Relaxed point defects in MgAuPd2 (Fm-3m)

Each is one defect in a periodic cell, named by the atoms that it adds and removes. Nearby atoms may have rearranged, and its site needn't be the most stable one. Unless it was free, the lattice is the bulk crystal's, which may come from another functional.

One Pd vacancy (Au16Mg16Pd31), relaxed in r2SCAN:
63
Lattice="-6.3443 6.3443 -6.3443 6.3443 6.3443 -6.3443 6.3443 -6.3443 -6.3443" pbc="T T T"
Pd 4.813 4.813 -17.441
Au 3.202 3.202 -15.873
Pd 4.803 4.803 -14.32
Pd 4.703 1.58 -14.22
Pd 1.58 4.703 -14.22
Au 6.357 3.202 -12.718
Mg 9.484 3.194 -12.71
Mg 6.323 6.323 -12.656
Au 3.202 6.357 -12.718
Mg 3.194 9.484 -12.71
Mg 0.09 0.09 -12.598
Au 3.059 0.113 -12.576
Au 0.113 3.059 -12.576
Mg 3.082 3.082 -12.598
Pd 4.703 -1.531 -11.109
Pd 4.86 1.586 -11.103
Pd 7.93 1.586 -11.103
Pd 11.001 1.586 -11.103
Pd -1.531 4.703 -11.109
Pd 4.703 4.703 -11.096
Pd 1.586 4.86 -11.103
Pd 1.586 7.93 -11.103
Pd 1.586 11.001 -11.103
Au 0.113 0.113 -9.63
Mg 3.082 0.09 -9.607
Mg 0.09 3.082 -9.607
Au 3.059 3.059 -9.63
Au 3.202 -3.185 -9.487
Au 6.357 -0.029 -9.487
Mg 9.484 -0.022 -9.495
Au -3.185 3.202 -9.487
Mg 6.377 3.194 -9.495
Au 6.315 6.315 -9.529
Au -0.029 6.357 -9.487
Mg 3.194 6.377 -9.495
Mg -0.022 9.484 -9.495
Pd 1.58 -1.531 -7.986
Pd -1.531 1.58 -7.986
Pd 4.703 1.592 -7.986
Pd 1.592 4.703 -7.986
Pd 4.713 4.713 -7.976
Pd 4.813 -4.752 -7.875
Pd 4.803 -1.631 -7.885
Pd 7.93 1.586 -7.93
Pd -4.752 4.813 -7.875
Pd -1.631 4.803 -7.885
Pd 1.586 7.93 -7.93
Pd 1.586 1.586 -7.829
Mg 6.323 0.033 -6.366
Au 6.315 3.16 -6.374
Mg 0.033 6.323 -6.366
Au 3.16 6.315 -6.374
Au 3.202 -0.029 -6.332
Au -0.029 3.202 -6.332
Mg 3.194 3.194 -6.312
Pd 1.586 -1.586 -4.758
Pd -1.586 1.586 -4.758
Pd 1.586 1.586 -4.758
Pd 4.758 1.586 -4.758
Pd 1.586 4.758 -4.758
Mg 3.194 -0.022 -3.205
Mg -0.022 3.194 -3.205
Pd 1.586 1.586 -1.688
